Relaxed surfaces of Ta4C8Sc8Cl8K (R-3m)

Miller indices refer to the conventional cell with roughly a = 6.6 Å, c = 39.7 Å. A slab's termination, or an adsorbate's site, needn't be the most stable one. Unless it was free, the lattice is the bulk crystal's, which may come from another functional.

A (0001) slab with S added as an adsorbate (16 C, 16 Cl, 2 K, 1 S, 16 Sc and 8 Ta atoms), relaxed in RPBE with the first 33 atoms held:
59
Lattice="6.677 0 0 0 11.5649 0 0 0 29.3514" pbc="T T F"
K 0 0 6.886
Cl 3.339 1.918 9.139
Cl 0 1.951 9.131
Cl 1.69 10.589 9.128
Cl 4.987 10.589 9.128
Cl 1.668 4.819 9.168
Cl 5.009 4.819 9.168
Cl 0 7.719 9.158
Cl 3.339 7.713 9.167
Sc 0 3.877 10.945
Sc 3.339 3.862 10.932
Sc 1.671 6.743 10.934
Sc 5.006 6.743 10.934
Sc 1.677 0.97 10.951
Sc 5 0.97 10.951
Sc 0 9.623 10.952
Sc 3.339 9.616 10.958
C 0 0.001 12.148
C 1.669 2.892 12.156
C 5.008 2.892 12.156
C 0 5.784 12.159
C 3.339 5.781 12.158
C 1.668 8.672 12.157
C 5.009 8.672 12.157
C 3.339 11.564 12.152
Ta 0 1.927 13.426
Ta 3.339 1.927 13.426
Ta 1.671 4.818 13.426
Ta 5.006 4.818 13.426
Ta 0 7.71 13.426
Ta 3.339 7.71 13.426
Ta 1.671 10.602 13.425
Ta 5.006 10.602 13.425
C 1.668 0.961 14.687
C 5.009 0.961 14.687
C 0 3.851 14.688
C 3.339 3.852 14.688
C 1.67 6.744 14.688
C 5.008 6.744 14.689
C 0 9.636 14.687
C 3.339 9.636 14.687
Sc 3.338 0 15.932
Sc 1.672 2.891 15.931
Sc 5.005 2.89 15.931
Sc 0.001 5.783 15.931
Sc 3.338 5.785 15.932
Sc 1.67 8.674 15.932
Sc 5.007 8.674 15.932
Sc 0 11.56 15.93
Cl 0 1.925 17.68
Cl 3.338 1.925 17.658
Cl 1.669 4.816 17.667
Cl 5.008 4.816 17.669
Cl 0 7.708 17.666
Cl 3.339 7.708 17.664
Cl 1.669 10.599 17.665
Cl 5.008 10.599 17.665
K 6.579 3.143 21.504
S 3.24 3.148 21.75

A (0001) slab (16 C, 16 Cl, 2 K, 16 Sc and 8 Ta atoms), relaxed in RPBE with the first 33 atoms held:
58
Lattice="6.677 0 0 0 11.5649 0 0 0 29.3514" pbc="T T F"
K 0 0 6.886
Cl 3.339 1.918 9.139
Cl 0 1.951 9.131
Cl 1.69 10.589 9.128
Cl 4.987 10.589 9.128
Cl 1.668 4.819 9.168
Cl 5.009 4.819 9.168
Cl 0 7.719 9.158
Cl 3.339 7.713 9.167
Sc 0 3.877 10.945
Sc 3.339 3.862 10.932
Sc 1.671 6.743 10.934
Sc 5.006 6.743 10.934
Sc 1.677 0.97 10.951
Sc 5 0.97 10.951
Sc 0 9.623 10.952
Sc 3.339 9.616 10.958
C 0 0.001 12.148
C 1.669 2.892 12.156
C 5.008 2.892 12.156
C 0 5.784 12.159
C 3.339 5.781 12.158
C 1.668 8.672 12.157
C 5.009 8.672 12.157
C 3.339 11.564 12.152
Ta 0 1.927 13.426
Ta 3.339 1.927 13.426
Ta 1.671 4.818 13.426
Ta 5.006 4.818 13.426
Ta 0 7.71 13.426
Ta 3.339 7.71 13.426
Ta 1.671 10.602 13.425
Ta 5.006 10.602 13.425
C 1.669 0.961 14.696
C 5.008 0.961 14.696
C 0 3.852 14.703
C 3.339 3.855 14.699
C 1.668 6.746 14.695
C 5.009 6.746 14.695
C 0 9.635 14.692
C 3.339 9.637 14.693
Sc 1.677 2.884 15.9
Sc 5.001 2.884 15.9
Sc 0 5.797 15.9
Sc 3.339 5.804 15.893
Sc 1.671 8.678 15.919
Sc 5.007 8.678 15.919
Sc 0 11.544 15.906
Sc 3.339 11.558 15.919
Cl 0 1.905 17.723
Cl 3.339 1.935 17.712
Cl 1.692 4.83 17.722
Cl 4.987 4.829 17.723
Cl 0 7.699 17.695
Cl 3.339 7.705 17.685
Cl 1.668 10.6 17.684
Cl 5.009 10.6 17.684
K 0.004 3.862 19.966
